Relaxed surfaces of W7Ta8Au6 (C2/m)

Miller indices refer to the conventional cell with roughly a = 4.6 Å, b = 9.7 Å, c = 16.0 Å, beta = 92.8°. A slab's termination, or an adsorbate's site, needn't be the most stable one. Unless it was free, the lattice is the bulk crystal's, which may come from another functional.

A (001) slab (6 Au, 8 Ta and 7 W atoms), relaxed in r2SCAN:
21
Lattice="4.5402 0 0 2.2701 4.9211 0 0 0 28.4344" pbc="T T F"
Au 1.308 0 7.485
Au 3.578 1.643 7.477
Au 5.848 3.278 7.477
Ta 3.339 0 9.725
Ta 1.068 1.643 9.747
Ta 3.338 3.278 9.747
W 1.071 0 11.961
W 3.341 1.632 11.985
W 5.611 3.289 11.985
W 3.342 0 14.217
Ta 1.071 1.606 14.217
Ta 3.342 3.316 14.217
W 3.342 1.632 16.449
W 5.612 3.289 16.449
W 1.072 0 16.474
Ta 3.344 0 18.709
Ta 1.075 1.643 18.688
Ta 3.345 3.278 18.688
Au 0.835 0 20.949
Au 3.105 1.643 20.957
Au 5.375 3.278 20.957

A (001) slab with H added as an adsorbate (12 Au, 1 H, 16 Ta and 14 W atoms), relaxed in r2SCAN with the first 30 atoms held:
43
Lattice="2.2701 4.9211 0 -6.8104 4.9211 0 0 0 28.4344" pbc="T T F"
Au -0.961 1.643 6.227
Au -3.231 3.278 6.227
Au 1.309 3.278 6.227
Au -5.501 4.921 6.235
Au -0.961 4.921 6.235
Au -3.231 6.564 6.227
Ta -1.202 3.278 8.496
Ta -3.471 4.921 8.475
Ta 1.069 4.921 8.475
Ta -5.743 6.564 8.496
Ta -1.202 6.564 8.496
Ta -3.472 8.199 8.496
W -1.199 1.632 10.735
W -3.47 3.289 10.735
W 1.071 3.289 10.735
W -5.74 4.921 10.71
W -1.199 4.921 10.71
W -3.47 6.553 10.735
Ta -1.199 3.316 12.967
W -3.469 4.921 12.967
W 1.071 4.921 12.967
Ta -5.739 6.527 12.967
Ta -1.199 6.527 12.967
Ta -3.469 8.237 12.967
W -1.198 1.632 15.199
W -3.468 3.289 15.199
W 1.072 3.289 15.199
W -5.738 4.921 15.224
W -1.198 4.921 15.224
W -3.468 6.553 15.199
Ta -1.195 3.25 17.44
Ta -5.737 6.557 17.422
Ta -1.181 6.561 17.42
Ta -3.458 4.926 17.464
Ta 1.065 4.943 17.464
Ta -3.469 8.197 17.457
Au -3.693 3.27 19.687
Au 0.848 3.261 19.67
Au -5.971 4.923 19.689
Au -1.413 4.928 19.659
Au -3.691 6.553 19.719
Au -1.422 1.649 19.833
H -1.361 1.658 21.468

A (001) slab with H added as an adsorbate (12 Au, 1 H, 16 Ta and 14 W atoms), relaxed in r2SCAN with the first 30 atoms held:
43
Lattice="2.2701 4.9211 0 -6.8104 4.9211 0 0 0 28.4344" pbc="T T F"
Au -0.961 1.643 6.227
Au -3.231 3.278 6.227
Au 1.309 3.278 6.227
Au -5.501 4.921 6.235
Au -0.961 4.921 6.235
Au -3.231 6.564 6.227
Ta -1.202 3.278 8.496
Ta -3.471 4.921 8.475
Ta 1.069 4.921 8.475
Ta -5.743 6.564 8.496
Ta -1.202 6.564 8.496
Ta -3.472 8.199 8.496
W -1.199 1.632 10.735
W -3.47 3.289 10.735
W 1.071 3.289 10.735
W -5.74 4.921 10.71
W -1.199 4.921 10.71
W -3.47 6.553 10.735
Ta -1.199 3.316 12.967
W -3.469 4.921 12.967
W 1.071 4.921 12.967
Ta -5.739 6.527 12.967
Ta -1.199 6.527 12.967
Ta -3.469 8.237 12.967
W -1.198 1.632 15.199
W -3.468 3.289 15.199
W 1.072 3.289 15.199
W -5.738 4.921 15.224
W -1.198 4.921 15.224
W -3.468 6.553 15.199
Ta -1.2 3.268 17.439
Ta 1.07 4.927 17.436
Ta -5.735 6.545 17.415
Ta -1.188 6.562 17.447
Ta -3.47 8.206 17.449
Ta -3.477 4.915 17.468
Au 0.888 3.273 19.628
Au -1.383 1.611 19.742
Au -3.658 3.27 19.731
Au -1.397 4.906 19.692
Au -3.646 6.566 19.702
Au -5.922 4.937 19.755
H -0.259 0.839 20.985

A (001) slab (12 Au, 16 Ta and 14 W atoms), relaxed in r2SCAN with the first 30 atoms held:
42
Lattice="2.2701 4.9211 0 -6.8104 4.9211 0 0 0 28.4344" pbc="T T F"
Au -0.961 1.643 6.227
Au -3.231 3.278 6.227
Au 1.309 3.278 6.227
Au -5.501 4.921 6.235
Au -0.961 4.921 6.235
Au -3.231 6.564 6.227
Ta -1.202 3.278 8.496
Ta -3.471 4.921 8.475
Ta 1.069 4.921 8.475
Ta -5.743 6.564 8.496
Ta -1.202 6.564 8.496
Ta -3.472 8.199 8.496
W -1.199 1.632 10.735
W -3.47 3.289 10.735
W 1.071 3.289 10.735
W -5.74 4.921 10.71
W -1.199 4.921 10.71
W -3.47 6.553 10.735
Ta -1.199 3.316 12.967
W -3.469 4.921 12.967
W 1.071 4.921 12.967
Ta -5.739 6.527 12.967
Ta -1.199 6.527 12.967
Ta -3.469 8.237 12.967
W -1.198 1.632 15.199
W -3.468 3.289 15.199
W 1.072 3.289 15.199
W -5.738 4.921 15.224
W -1.198 4.921 15.224
W -3.468 6.553 15.199
Ta -1.193 3.278 17.437
Ta -5.733 6.564 17.44
Ta -1.194 6.563 17.434
Ta -3.464 8.199 17.43
Ta -3.465 4.92 17.46
Ta 1.076 4.92 17.454
Au -1.36 1.632 19.699
Au -3.628 3.267 19.701
Au 0.895 3.286 19.705
Au -5.901 4.909 19.691
Au -1.372 4.927 19.697
Au -3.643 6.574 19.697
